Relaxed structures from a DFT study of interstitial H near the interface of amorphous SiO2 on amorphous InGaZnO4

They can include metastable forms and reference structures, such as a clean host or a free molecule. Learned potentials proposed many of the starting structures, and made any amorphous part.

A periodic cell (Ga20HIn20O150Si35Zn20, charge -1), relaxed in r2SCAN:
246
Lattice="11 0 0 0 11 0 0 0 26.3236" pbc="T T T"
Si 9.299 10.059 0.101
O 7.619 9.971 0.171
O 9.768 0.528 0.426
O 6.762 1.915 0.412
Zn 0.49 5.776 0.527
O 1.584 7.49 0.514
Zn 8.883 2.153 0.598
O 4.642 3.724 0.58
Ga 6.296 0.179 0.722
O 2.12 2.522 0.733
O 2.235 10.474 0.829
In 5.371 5.832 0.93
O 9.596 5.988 0.956
O 6.777 7.36 1.039
O 9.963 9.001 1.167
H 4.417 8.009 1.926
Zn 3.021 3.854 1.977
In 8.652 7.466 1.984
Ga 0.735 8.651 1.972
In 1.911 0.979 2.209
O 9.097 3.222 2.187
O 1.099 4.783 2.198
O 6.085 10.847 2.5
O 4.304 5.368 2.685
Zn 4.789 9.311 2.704
Ga 10.729 3.665 2.879
O 10.634 7.389 3.087
O 0.667 10.328 3.104
O 6.005 2.829 3.204
O 2.131 8.209 3.153
O 0.524 2.093 3.385
O 3.182 2.434 3.411
Zn 7.86 2.486 3.434
O 3.54 10.74 3.367
Zn 3.67 7.078 3.612
O 8.074 8.533 3.713
Ga 5.574 4.511 3.792
O 7.035 5.636 3.918
Zn 0.85 6.032 3.858
Zn 7.418 10.301 3.881
In 5.01 1.156 4.006
O 8.56 0.85 4.219
Ga 2.16 9.792 4.17
O 5.1 8.211 4.442
O 10.382 4.57 4.512
In 10.636 0.646 4.636
O 2.456 6.156 4.935
Zn 6.79 7.388 4.947
In 9.87 8.19 4.852
Ga 2.538 2.192 5.151
O 6.202 10.913 5.315
O 1.719 0.558 5.405
In 8.428 4.937 5.378
O 4.784 4.566 5.457
O 7.301 3.174 5.615
O 2.622 9.057 5.778
O 10.493 9.879 5.76
O 4.23 1.853 5.912
O 8.562 6.941 5.927
Zn 5.021 9.322 6.031
O 0.186 7.044 6.117
In 7.906 1.231 6.342
O 10.095 1.888 6.301
O 1.885 3.554 6.265
Zn 10.888 3.672 6.3
Ga 3.168 4.992 6.26
Ga 1.917 7.517 6.482
Ga 5.666 3.53 6.75
O 6.231 7.95 7.03
O 9.471 4.774 7.312
In 2.002 10.498 7.274
O 2.995 6.372 7.457
Ga 10.008 6.637 7.524
O 6.136 1.847 7.622
O 4.267 10.158 7.614
O 8.15 10.549 7.564
Ga 4.513 0.981 7.655
O 6.601 4.921 7.699
Zn 10.034 9.864 7.651
O 4.022 3.902 7.904
Ga 7.531 8.849 7.938
O 2.76 1.264 8.244
O 1.577 8.633 8.224
Zn 10.369 1.686 8.313
O 9.238 8.151 8.311
Ga 2.41 3.045 8.438
Zn 5.703 6.613 8.41
O 0.32 0.024 8.465
O 8.5 2.227 8.469
Ga 7.985 4.032 8.601
O 0.578 3.259 8.751
O 0.354 6.176 8.806
Ga 6.854 1.455 9.405
In 2.293 6.964 9.398
O 4.361 7.628 9.512
O 5.065 0.713 9.71
Ga 10.786 4.676 9.659
O 6.852 9.068 9.656
In 4.774 9.613 9.745
Zn 4.855 4.099 9.826
O 6.64 3.291 9.938
O 8.952 4.894 9.948
Zn 0.939 9.625 9.962
O 3.144 3.046 10.248
O 6.287 6.095 10.448
O 3.485 5.56 10.588
O 2.857 10.115 10.748
O 7.7 0.695 10.873
In 3.159 1.126 10.94
In 8.389 9.623 10.909
O 10.34 10.31 10.856
O 1.405 7.998 11.109
Ga 7.935 5.842 11.229
O 0.546 4.966 11.328
Ga 4.776 6.732 11.32
O 9.783 2.519 11.418
Zn 2.377 4.266 11.532
O 8.978 7.292 11.672
Ga 10.589 0.893 11.796
In 7.75 2.675 11.796
O 1.284 1.596 11.95
O 4.768 8.492 12.053
In 0.151 6.899 12.345
O 5.728 2.512 12.366
Zn 10.593 3.827 12.612
O 7.622 4.646 12.602
In 2.7 8.935 12.714
O 7.589 9.467 12.834
O 3.613 1.105 13.037
O 4.574 5.713 13.086
O 9.937 0.062 13.389
O 2.192 6.862 13.407
Si 5.111 1.529 13.534
O 2.458 4.16 13.467
Ga 5.766 9.191 13.522
O 5.936 0.127 13.65
O 10.247 5.492 13.643
Zn 8.524 7.889 13.553
Zn 7.916 0.22 13.664
O 10.419 8.393 13.687
O 1.381 10.172 13.759
In 5.957 4.208 13.892
Si 3.12 5.617 13.9
In 1.909 2.009 13.972
O 8.223 2.102 14.005
O 10.869 2.682 14.149
Si 10.841 9.893 14.126
O 6.648 7.745 14.402
O 4.084 9.207 14.506
O 5.089 2.519 14.787
Si 9.471 2.542 14.969
Si 9.766 5.446 15.184
O 8.661 6.64 15.407
O 9.097 4.021 15.538
O 6.365 5.283 15.537
O 3.426 5.637 15.492
Si 7.007 6.716 15.618
O 10.366 10.027 15.687
O 2.108 1.999 15.957
O 0.045 5.684 16.127
Si 4.06 9.681 16.069
O 9.719 1.544 16.214
O 5.378 10.595 16.265
O 2.743 10.498 16.5
O 7.896 10.755 16.465
Si 9.5 0 16.638
Si 3.595 5.11 17.017
O 6.663 7.389 17.045
Si 2.473 0.987 17.126
O 4.397 3.732 17.075
O 4.234 8.451 17.09
Si 6.512 0.181 17.23
O 6.319 1.78 17.387
O 2.095 4.944 17.634
Si 0.579 5.503 17.628
Si 4.966 2.512 17.936
Si 5.27 7.491 17.872
O 3.792 1.399 17.994
O 4.457 6.106 17.97
O 1.276 0.912 18.211
O 9.931 10.737 18.165
O 0.556 6.99 18.282
O 10.587 4.533 18.472
O 6.46 10.527 18.711
Si 10.923 0.686 19.032
O 10.079 2.048 19.258
O 5.742 8.07 19.319
O 5.357 3.059 19.419
O 2.597 8.109 19.587
Si 10.333 3.557 19.738
Si 1.159 7.371 19.718
Si 5.872 9.599 19.888
O 4.345 9.959 20.315
O 3.109 3.958 20.413
O 0.267 0.013 20.451
O 0.17 8.379 20.508
O 1.367 6.012 20.553
O 0.641 3.506 20.673
Si 4.691 3.818 20.666
O 9.091 4.073 20.66
O 5.234 5.337 20.849
Si 3.333 8.823 20.851
Si 1.777 4.55 21.081
O 6.741 9.779 21.226
Si 0.61 9.713 21.333
O 4.048 7.653 21.727
O 2.186 9.584 21.697
O 4.944 2.985 22.026
Si 5.008 6.391 22.058
Si 8.81 3.951 22.252
O 6.483 6.939 22.367
O 7.516 3.035 22.526
O 1.925 4.687 22.674
O 10.841 9.808 22.727
O 8.899 8.047 22.795
Si 6.773 10.353 22.762
O 6.077 0.813 22.863
O 8.558 5.416 22.94
Si 6.094 2.412 23.003
O 10.137 3.394 22.982
O 8.355 10.616 23.067
Si 7.861 6.877 23.171
O 4.359 5.56 23.314
Si 9.434 9.467 23.401
O 6.144 9.318 23.799
Si 2.898 5.088 23.89
O 5.761 2.859 24.524
Si 10.565 3.443 24.553
O 2.312 6.404 24.651
O 0.737 2.359 24.8
O 2.941 3.751 24.821
O 7.594 6.907 24.771
O 9.675 9.399 24.987
O 2.999 0.968 25.103
O 10.914 4.937 25.113
O 2.856 9.12 25.07
O 9.139 3.178 25.323
Si 2.237 2.394 25.438
In 8.685 5.279 25.631
In 6.202 8.442 25.631
Si 2.761 7.597 25.673
Si 3.213 10.518 25.874
O 4.344 7.212 26
Si 5.949 3.211 26.098
O 4.838 10.369 26.232
O 6.853 4.562 26.293

A periodic cell (Ga20HIn20O150Si35Zn20, charge -1), relaxed in r2SCAN:
246
Lattice="11 0 0 0 11 0 0 0 26.3236" pbc="T T T"
O 4.82 10.351 0.02
Si 9.332 10.078 0.128
O 7.646 9.975 0.199
O 6.824 1.897 0.395
O 9.809 0.543 0.454
O 4.732 3.689 0.546
O 1.516 7.651 0.452
Zn 8.908 2.154 0.62
Zn 0.726 5.689 0.6
Ga 6.319 0.185 0.737
O 2.11 2.554 0.699
H 2.507 5.305 0.671
In 5.316 5.768 0.842
O 2.209 10.553 0.818
O 9.711 6.04 1.01
O 6.669 7.396 1.133
O 9.98 9.033 1.207
Zn 2.846 4.079 1.844
In 8.657 7.51 1.913
Ga 0.877 8.713 1.917
In 1.901 1.089 2.195
O 8.993 3.216 2.222
O 0.911 4.724 2.417
O 6.043 10.8 2.496
O 4.373 5.463 2.696
Zn 4.583 9.411 2.694
O 2.705 8.477 2.831
Ga 10.588 3.605 2.988
O 10.95 7.506 3.149
O 0.727 10.267 3.12
O 5.998 2.855 3.19
O 0.42 2.017 3.385
O 3.107 2.614 3.401
O 3.497 10.963 3.36
Zn 7.833 2.459 3.512
Zn 3.655 7 3.712
O 8.142 8.522 3.686
Ga 5.553 4.532 3.782
Zn 7.371 10.267 3.868
In 5.013 1.234 4.006
O 7.027 5.631 3.99
Zn 0.741 5.909 3.992
Ga 2.227 9.857 4.139
O 8.539 0.795 4.255
O 5.119 8.255 4.263
O 10.253 4.503 4.636
In 10.625 0.593 4.673
In 9.926 8.185 4.828
Zn 6.804 7.412 4.87
O 2.415 6.179 4.958
Ga 2.519 2.247 5.117
O 6.144 10.909 5.292
O 1.733 0.588 5.405
O 4.757 4.591 5.457
In 8.328 4.947 5.497
O 7.255 3.124 5.62
O 2.619 9.031 5.707
O 10.587 9.834 5.806
O 4.222 1.913 5.913
O 8.578 6.987 5.944
Zn 5.008 9.325 5.961
O 0.183 6.992 6.127
O 10.073 1.829 6.347
O 1.851 3.568 6.292
Ga 3.146 4.991 6.275
In 7.886 1.208 6.367
Zn 10.83 3.63 6.382
Ga 1.898 7.525 6.501
Ga 5.605 3.487 6.729
O 6.179 7.933 6.949
In 1.951 10.492 7.239
O 9.418 4.774 7.379
O 3.015 6.387 7.458
Ga 9.982 6.638 7.529
O 8.145 10.473 7.478
Ga 4.469 0.963 7.635
O 6.099 1.809 7.634
O 4.226 10.141 7.572
O 6.578 4.902 7.659
Zn 10.013 9.825 7.669
O 3.992 3.897 7.91
Ga 7.498 8.796 7.889
O 2.721 1.251 8.22
O 1.566 8.619 8.184
Zn 5.618 6.587 8.342
Zn 10.321 1.644 8.366
Ga 2.367 3.031 8.419
O 9.201 8.126 8.353
O 8.454 2.206 8.486
O 0.297 10.991 8.493
Ga 7.935 4.018 8.629
O 0.529 3.244 8.737
O 0.338 6.162 8.806
Ga 6.785 1.453 9.423
In 2.267 6.955 9.4
O 4.337 7.615 9.498
O 6.812 9.077 9.599
O 5.004 0.699 9.713
Ga 10.746 4.666 9.655
In 4.733 9.602 9.716
Zn 4.803 4.092 9.829
O 6.587 3.29 9.939
O 8.918 4.855 9.985
Zn 0.914 9.633 9.976
O 3.09 3.033 10.236
O 6.268 6.094 10.434
O 3.461 5.552 10.587
O 2.824 10.102 10.743
O 7.65 0.684 10.865
In 3.127 1.115 10.945
In 8.343 9.611 10.878
O 10.298 10.297 10.871
O 1.372 7.991 11.096
Ga 7.904 5.836 11.237
O 0.516 4.955 11.322
Ga 4.763 6.723 11.312
O 9.758 2.491 11.426
Zn 2.344 4.259 11.528
O 8.954 7.285 11.668
Ga 10.564 0.871 11.823
In 7.728 2.663 11.8
O 1.26 1.575 11.961
O 4.744 8.484 12.047
In 0.123 6.893 12.342
O 5.706 2.5 12.361
Zn 10.563 3.817 12.607
O 7.595 4.634 12.606
In 2.683 8.925 12.716
O 7.563 9.464 12.812
O 3.594 1.095 13.038
O 4.56 5.708 13.078
O 9.919 0.046 13.418
O 2.176 6.856 13.394
Si 5.094 1.52 13.533
O 2.443 4.158 13.462
Zn 8.504 7.894 13.544
Ga 5.747 9.185 13.516
O 10.229 5.483 13.641
O 5.921 0.12 13.658
Zn 7.9 0.206 13.676
O 10.398 8.379 13.702
O 1.363 10.151 13.765
In 5.937 4.203 13.898
Si 3.107 5.615 13.893
In 1.896 2.014 13.977
O 8.209 2.093 14.009
O 10.853 2.676 14.143
Si 10.827 9.875 14.148
O 6.64 7.74 14.39
O 4.076 9.208 14.51
O 5.071 2.513 14.784
Si 9.459 2.537 14.971
Si 9.756 5.443 15.185
O 8.649 6.635 15.408
O 9.088 4.016 15.539
O 6.35 5.285 15.537
O 3.421 5.641 15.482
Si 6.997 6.717 15.614
O 10.367 10.018 15.714
O 2.106 2.013 15.96
O 0.038 5.686 16.123
Si 4.057 9.686 16.075
O 9.719 1.542 16.215
O 5.383 10.587 16.28
O 2.747 10.515 16.5
O 7.898 10.756 16.48
Si 9.502 0.002 16.657
Si 3.597 5.116 17.01
O 6.652 7.401 17.034
Si 2.474 1.003 17.13
O 4.398 3.737 17.061
O 4.218 8.452 17.093
Si 6.513 0.182 17.245
O 6.316 1.783 17.391
O 2.098 4.954 17.626
Si 0.585 5.522 17.623
Si 4.967 2.527 17.938
Si 5.264 7.498 17.87
O 3.791 1.417 18.002
O 4.461 6.107 17.965
O 1.274 0.928 18.21
O 9.929 10.764 18.189
O 0.574 7.016 18.26
O 10.602 4.556 18.479
O 6.472 10.537 18.73
Si 10.93 0.714 19.049
O 10.096 2.08 19.281
O 5.747 8.075 19.313
O 5.363 3.098 19.409
O 2.614 8.113 19.591
Si 1.161 7.399 19.704
Si 10.368 3.59 19.757
Si 5.883 9.598 19.9
O 4.357 9.966 20.322
O 3.152 4.053 20.429
O 0.29 0.046 20.467
O 1.336 6.041 20.544
O 0.176 8.42 20.48
O 0.692 3.526 20.671
Si 4.731 3.863 20.67
O 9.142 4.133 20.681
O 5.317 5.365 20.874
Si 3.349 8.825 20.857
Si 1.798 4.601 21.09
O 6.75 9.743 21.244
Si 0.624 9.734 21.334
O 4.081 7.66 21.725
O 2.198 9.582 21.7
O 4.978 3.005 22.015
Si 5.054 6.414 22.082
Si 8.842 3.974 22.268
O 6.51 6.975 22.448
O 7.56 3.029 22.485
O 1.941 4.766 22.679
O 10.858 9.817 22.729
O 6.101 0.818 22.811
O 8.936 8.042 22.845
Si 6.787 10.352 22.77
Si 6.138 2.415 22.97
O 10.17 3.416 22.991
O 8.562 5.415 22.997
O 8.369 10.608 23.074
Si 7.893 6.884 23.243
O 4.4 5.581 23.331
Si 9.461 9.476 23.424
O 6.142 9.364 23.847
Si 2.923 5.142 23.899
O 5.844 2.845 24.499
Si 10.616 3.445 24.558
O 2.377 6.498 24.619
O 0.8 2.363 24.745
O 2.99 3.778 24.782
O 7.649 6.934 24.849
O 9.71 9.434 25.008
O 3.082 1.015 25.105
O 10.965 4.932 25.143
O 2.877 9.193 25.05
O 9.204 3.168 25.348
Si 2.286 2.433 25.414
In 8.803 5.285 25.694
Si 2.748 7.678 25.681
In 6.219 8.454 25.661
Si 3.219 10.567 25.884
Si 6.04 3.206 26.067
O 4.312 7.356 26.157
O 6.929 4.575 26.26

A periodic cell (Ga20HIn20O150Si35Zn20, charge +1), relaxed in r2SCAN:
246
Lattice="11 0 0 0 11 0 0 0 26.3236" pbc="T T T"
O 7.645 9.934 0.126
Si 9.324 10.016 0.122
O 6.783 1.912 0.376
O 9.79 0.477 0.501
O 1.461 7.514 0.474
Zn 8.89 2.106 0.614
O 4.655 3.704 0.566
Zn 0.43 5.756 0.565
Ga 6.364 0.171 0.67
O 2.172 2.474 0.733
O 2.441 10.478 0.833
In 5.357 5.783 0.861
O 9.522 5.987 0.998
O 6.616 7.434 1.138
O 9.909 8.944 1.229
H 2.753 9.788 1.466
Zn 2.994 3.882 1.976
In 8.54 7.439 2.014
Ga 0.655 8.549 2.021
O 9.03 3.198 2.197
O 1.046 4.747 2.208
In 1.885 1.062 2.263
O 6.196 10.922 2.45
O 4.276 5.385 2.634
O 2.414 8.402 2.812
Ga 10.654 3.645 2.872
O 0.709 10.304 3.053
O 5.998 2.893 3.181
O 10.718 7.375 3.177
Zn 5.074 9.507 3.196
O 3.544 10.828 3.24
O 0.425 2.058 3.356
O 3.135 2.499 3.45
Zn 7.844 2.507 3.513
Zn 3.515 6.979 3.575
O 8.071 8.55 3.742
Ga 5.568 4.579 3.769
In 4.995 1.25 3.947
O 7.07 5.65 3.894
Zn 0.715 5.892 4.011
Zn 7.479 10.353 3.972
Ga 2.221 9.822 4.103
O 5.035 7.979 4.282
O 8.548 0.878 4.371
O 10.322 4.509 4.538
In 10.668 0.631 4.679
O 2.386 6.148 4.916
In 9.851 8.206 4.899
Zn 6.778 7.37 4.963
O 5.833 10.594 5.022
Ga 2.596 2.224 5.227
O 1.808 0.556 5.343
O 4.798 4.621 5.441
In 8.386 4.952 5.44
O 7.305 3.153 5.598
O 2.679 9.007 5.676
O 10.712 9.831 5.75
O 4.334 1.927 5.907
O 8.536 6.962 5.947
Zn 4.848 9.161 6.043
O 0.161 6.993 6.111
O 1.902 3.6 6.264
Ga 3.186 5.029 6.258
O 10.232 1.871 6.371
Zn 10.91 3.696 6.383
In 8.1 1.38 6.503
Ga 1.871 7.539 6.5
Ga 5.636 3.493 6.727
O 6.173 7.92 6.968
O 8.201 10.413 7.163
In 1.988 10.493 7.236
O 9.471 4.779 7.32
O 3.013 6.415 7.429
O 6.183 1.773 7.621
O 6.626 4.898 7.643
Ga 10.006 6.635 7.562
Zn 10.058 9.835 7.625
O 4.208 10.141 7.622
Ga 4.518 0.954 7.666
Ga 7.507 8.848 7.848
O 4.044 3.925 7.899
O 2.738 1.312 8.09
O 1.554 8.622 8.143
O 9.211 8.157 8.298
Zn 10.444 1.691 8.446
Zn 5.686 6.586 8.399
O 8.547 2.234 8.494
Ga 2.432 3.067 8.451
O 0.326 10.991 8.475
Ga 7.97 4.039 8.637
O 0.594 3.296 8.751
O 0.368 6.178 8.805
In 2.296 6.988 9.396
Ga 6.758 1.481 9.466
O 4.36 7.638 9.494
O 6.856 9.215 9.544
O 4.983 0.743 9.696
Ga 10.787 4.695 9.689
In 4.751 9.621 9.774
O 6.626 3.316 9.927
Zn 4.84 4.119 9.855
O 8.952 4.928 9.942
Zn 0.922 9.666 10.005
O 3.135 3.039 10.242
O 6.291 6.131 10.422
O 3.488 5.563 10.571
O 2.832 10.139 10.745
O 7.66 0.713 10.857
In 8.363 9.64 10.92
O 10.306 10.366 10.853
In 3.138 1.143 11.015
O 1.388 8.017 11.083
Ga 7.93 5.864 11.236
O 0.545 4.988 11.344
Ga 4.776 6.741 11.325
O 9.774 2.538 11.414
Zn 2.372 4.278 11.534
O 8.959 7.329 11.659
In 7.747 2.658 11.848
Ga 10.576 0.917 11.85
O 1.272 1.633 11.977
O 4.77 8.525 12.024
O 5.703 2.509 12.341
In 0.147 6.925 12.36
Zn 10.573 3.854 12.626
O 7.601 4.653 12.585
In 2.699 8.947 12.737
O 7.58 9.492 12.84
O 3.6 1.117 13.08
O 4.571 5.739 13.07
O 9.918 0.071 13.417
O 2.191 6.881 13.388
Si 5.111 1.546 13.542
O 2.462 4.182 13.461
Ga 5.758 9.208 13.53
O 10.226 5.521 13.646
Zn 8.514 7.908 13.563
O 5.931 0.144 13.661
O 10.41 8.41 13.694
O 1.367 10.188 13.741
Zn 7.907 0.205 13.79
In 5.956 4.238 13.905
Si 3.12 5.639 13.899
In 1.901 2.055 14.011
O 8.214 2.115 14.016
O 10.851 2.701 14.148
Si 10.838 9.906 14.145
O 6.634 7.753 14.384
O 4.075 9.213 14.501
O 5.105 2.55 14.782
Si 9.461 2.568 14.985
Si 9.754 5.476 15.195
O 8.649 6.672 15.408
O 9.082 4.049 15.536
O 6.359 5.309 15.545
O 3.431 5.652 15.484
Si 6.994 6.746 15.622
O 10.382 10.047 15.709
O 2.096 2.042 15.988
O 0.033 5.706 16.137
Si 4.047 9.693 16.072
O 9.717 1.566 16.222
O 5.384 10.58 16.261
O 7.899 10.772 16.43
O 2.74 10.534 16.478
Si 9.504 0.021 16.651
Si 3.594 5.116 17.014
O 6.637 7.433 17.035
Si 2.466 1.009 17.14
O 4.4 3.74 17.063
O 4.198 8.463 17.095
Si 6.514 0.179 17.225
O 6.315 1.777 17.373
O 2.092 4.943 17.619
Si 0.583 5.521 17.635
Si 4.97 2.521 17.927
Si 5.247 7.509 17.872
O 3.792 1.412 18.002
O 4.451 6.114 17.967
O 1.266 0.917 18.22
O 9.908 10.77 18.184
O 0.592 7.008 18.286
O 10.588 4.564 18.494
O 6.48 10.524 18.706
Si 10.916 0.709 19.051
O 10.08 2.076 19.285
O 5.728 8.078 19.322
O 5.376 3.078 19.404
O 2.63 8.13 19.607
Si 1.191 7.388 19.723
Si 10.337 3.587 19.758
Si 5.895 9.602 19.892
O 3.119 3.947 20.407
O 4.382 9.977 20.362
O 0.268 0.028 20.466
O 0.196 8.388 20.515
O 1.405 6.029 20.562
O 0.643 3.531 20.695
Si 4.702 3.819 20.652
O 9.105 4.113 20.702
O 5.228 5.341 20.867
Si 3.358 8.841 20.876
Si 1.797 4.561 21.075
O 6.789 9.763 21.225
Si 0.625 9.726 21.336
O 2.201 9.602 21.716
O 4.067 7.665 21.761
O 4.964 2.973 22.008
Si 5.024 6.399 22.069
Si 8.822 3.941 22.283
O 6.513 6.92 22.384
O 7.539 3.008 22.544
O 1.962 4.691 22.674
O 10.848 9.811 22.732
Si 6.775 10.32 22.765
O 6.089 0.787 22.866
O 8.937 8.006 22.862
Si 6.106 2.388 22.98
O 10.155 3.386 23.011
O 8.55 5.377 23.059
Si 7.867 6.863 23.216
O 8.342 10.557 23.158
O 4.396 5.576 23.357
Si 9.468 9.441 23.438
O 6.083 9.291 23.78
Si 2.931 5.078 23.887
O 5.742 2.832 24.503
Si 10.571 3.419 24.577
O 2.34 6.371 24.689
O 0.748 2.34 24.831
O 2.959 3.736 24.824
O 7.575 6.917 24.823
O 9.769 9.378 25.024
O 2.99 0.941 25.08
O 2.833 9.107 25.05
O 10.908 4.916 25.157
Si 2.253 2.391 25.428
O 9.157 3.141 25.356
In 8.7 5.251 25.611
In 6.208 8.434 25.614
Si 2.7 7.587 25.697
Si 3.334 10.499 25.732
Si 5.958 3.195 26.061
O 6.849 4.562 26.245
O 4.245 7.305 26.211
O 4.903 10.342 26.17

A periodic cell (Ga20HIn20O150Si35Zn20, charge -1), relaxed in r2SCAN:
246
Lattice="11 0 0 0 11 0 0 0 26.3236" pbc="T T T"
O 6.723 4.542 0.147
Si 8.893 9.957 0.136
O 4.466 10.39 0.078
O 6.489 1.859 0.409
O 0.81 7.647 0.373
O 4.433 3.793 0.464
Zn 8.619 2.085 0.601
In 5.125 6.038 0.647
Ga 6.05 0.078 0.655
O 9.32 0.381 0.667
O 2.042 2.498 0.703
Zn 0.214 5.751 0.744
O 3.235 7.016 0.673
O 1.832 10.458 0.789
O 9.324 5.9 1.256
O 9.41 8.875 1.275
O 6.228 7.55 1.705
H 3.088 7.779 1.838
Ga 0.198 8.724 1.814
Zn 3.025 3.892 1.913
In 1.941 0.999 2.186
O 9.031 3.171 2.168
O 1.03 4.694 2.206
In 8.181 7.234 2.232
O 6.092 10.704 2.478
O 4.436 5.322 2.639
Zn 5.223 8.913 2.673
Ga 10.687 3.519 2.842
O 3.236 8.238 2.768
O 10.925 7.374 3.134
O 0.703 9.979 3.138
O 0.395 1.883 3.239
O 6.055 2.742 3.192
O 3.449 10.899 3.259
O 3.134 2.55 3.409
Zn 7.905 2.377 3.475
Ga 5.704 4.471 3.684
Ga 2.379 9.546 3.829
Zn 7.489 10.28 3.849
In 5.028 1.079 3.946
O 7.19 5.612 3.911
Zn 0.86 5.829 3.919
Zn 3.97 6.759 3.898
O 8.165 8.503 3.903
O 8.636 0.772 4.279
O 10.45 4.412 4.521
O 5.266 8.084 4.52
In 10.722 0.565 4.705
In 10.034 8.15 4.85
O 2.493 6.092 4.926
Ga 2.635 2.233 5.155
Zn 6.943 7.325 5.156
O 6.231 10.871 5.282
O 1.733 0.679 5.436
O 4.891 4.598 5.397
In 8.529 4.846 5.393
O 2.604 9.002 5.547
O 7.369 3.11 5.587
O 10.598 9.822 5.838
O 4.337 1.875 5.875
O 8.721 6.85 5.961
Zn 5.149 9.31 6.026
O 0.285 6.945 6.104
O 10.133 1.826 6.346
O 1.962 3.568 6.316
Ga 3.281 4.97 6.289
In 7.966 1.177 6.368
Zn 10.964 3.586 6.373
Ga 1.991 7.513 6.456
Ga 5.729 3.485 6.684
O 6.329 7.918 7.081
In 2.028 10.481 7.137
O 9.548 4.702 7.336
O 3.146 6.412 7.412
Ga 10.075 6.586 7.506
O 4.281 10.124 7.545
Ga 4.562 0.95 7.623
O 6.194 1.806 7.611
O 8.214 10.503 7.595
O 6.67 4.879 7.658
Zn 10.1 9.811 7.707
O 4.092 3.891 7.872
Ga 7.615 8.81 8.016
O 1.67 8.615 8.109
O 2.816 1.239 8.195
O 9.317 8.092 8.342
Zn 10.414 1.624 8.357
Ga 2.46 3.016 8.396
Zn 5.739 6.561 8.411
O 8.547 2.189 8.497
O 0.413 10.981 8.47
Ga 8.035 4 8.602
O 0.623 3.213 8.754
O 0.446 6.126 8.771
Ga 6.894 1.438 9.41
In 2.35 6.966 9.358
O 4.409 7.628 9.507
Ga 10.835 4.647 9.644
O 5.101 0.689 9.683
O 6.903 9.063 9.704
In 4.814 9.605 9.739
Zn 4.899 4.087 9.811
O 6.679 3.279 9.928
O 8.998 4.898 9.935
Zn 1.01 9.664 9.946
O 3.187 3.042 10.214
O 6.321 6.081 10.428
O 3.53 5.556 10.562
O 2.901 10.122 10.75
O 10.38 10.339 10.838
O 7.72 0.697 10.899
In 3.196 1.134 10.936
O 1.435 8.014 11.05
In 8.438 9.639 10.956
Ga 7.975 5.845 11.211
O 0.588 4.97 11.311
Ga 4.814 6.732 11.312
O 9.816 2.535 11.408
Zn 2.419 4.265 11.51
O 9.004 7.302 11.664
Ga 10.631 0.915 11.794
In 7.782 2.681 11.799
O 1.327 1.617 11.944
O 4.805 8.497 12.045
In 0.184 6.915 12.303
O 5.751 2.537 12.355
Zn 10.627 3.845 12.601
O 7.655 4.659 12.592
In 2.734 8.952 12.71
O 7.638 9.469 12.875
O 3.643 1.125 13.035
O 4.611 5.727 13.072
O 9.968 0.078 13.371
O 2.228 6.882 13.36
Si 5.145 1.546 13.523
O 2.498 4.181 13.453
Ga 5.801 9.201 13.518
O 5.971 0.144 13.609
O 10.288 5.513 13.625
Zn 8.559 7.874 13.564
Zn 7.948 0.238 13.682
O 10.458 8.403 13.652
O 1.405 10.181 13.761
In 5.993 4.225 13.892
Si 3.153 5.642 13.88
In 1.947 2.033 13.98
O 8.26 2.122 14.008
O 10.907 2.696 14.13
Si 10.86 9.902 14.112
O 6.651 7.747 14.406
O 4.122 9.24 14.497
O 5.13 2.531 14.782
Si 9.517 2.558 14.965
Si 9.807 5.471 15.165
O 8.683 6.654 15.372
O 9.155 4.041 15.531
O 6.396 5.29 15.545
O 3.447 5.696 15.473
Si 7.03 6.728 15.62
O 10.331 10.02 15.66
O 2.101 2.019 15.973
O 0.073 5.752 16.111
Si 4.109 9.738 16.055
O 9.775 1.549 16.198
O 5.395 10.703 16.223
O 2.783 10.533 16.487
O 7.899 10.833 16.498
Si 9.514 0.014 16.637
Si 3.61 5.184 17.007
Si 2.501 1.009 17.135
O 4.378 3.786 17.052
O 6.717 7.401 17.055
O 4.317 8.524 17.088
Si 6.501 0.269 17.237
O 6.32 1.869 17.434
O 2.113 5.055 17.632
Si 0.586 5.583 17.623
Si 5.324 7.54 17.879
O 3.806 1.46 18.006
Si 4.955 2.6 17.959
O 4.492 6.164 17.957
O 9.974 10.719 18.15
O 1.331 0.862 18.239
O 0.519 7.068 18.28
O 10.614 4.571 18.438
O 6.386 10.584 18.693
Si 10.951 0.681 19.023
O 10.128 2.062 19.14
O 5.775 8.117 19.33
O 5.293 3.212 19.432
Si 10.357 3.554 19.672
Si 1.072 7.438 19.743
O 2.551 8.104 19.661
Si 5.846 9.655 19.894
O 4.312 9.963 20.339
O 3.084 4.221 20.431
O 0.232 0.082 20.49
O 0.103 8.473 20.517
O 0.649 3.507 20.636
O 9.079 3.982 20.568
O 1.159 6.066 20.575
Si 4.652 3.976 20.693
Si 3.29 8.851 20.908
O 5.286 5.45 20.971
Si 1.684 4.64 21.09
O 6.755 9.896 21.192
Si 0.553 9.779 21.383
O 2.132 9.624 21.735
O 4.017 7.708 21.806
O 4.827 3.104 22.037
Si 8.767 4.061 22.151
Si 4.948 6.446 22.207
O 7.406 3.284 22.506
O 8.61 5.617 22.54
O 6.084 0.997 22.73
O 1.756 4.769 22.684
O 6.365 6.988 22.738
Si 6.727 10.514 22.718
O 8.765 8.208 22.809
O 10.778 9.874 22.779
Si 6.029 2.572 22.98
O 10.018 3.504 23.017
O 8.299 10.751 23.11
Si 7.919 6.9 23.203
O 4.179 5.593 23.382
Si 9.351 9.581 23.456
O 5.952 9.583 23.733
Si 2.721 5.083 23.929
O 5.708 2.972 24.515
Si 10.373 3.417 24.602
O 2.752 3.676 24.744
O 0.529 2.32 24.837
O 2.125 6.357 24.758
O 7.882 6.811 24.816
O 2.728 0.875 25.054
O 9.563 9.484 25.052
O 2.638 8.992 25.177
O 8.935 3.084 25.317
O 10.706 4.866 25.305
In 5.884 8.231 25.261
Si 2.058 2.339 25.41
In 8.575 5.165 25.837
Si 2.232 7.556 25.852
Si 2.913 10.462 25.907
Si 5.786 3.232 26.12
O 7.256 9.84 26.301
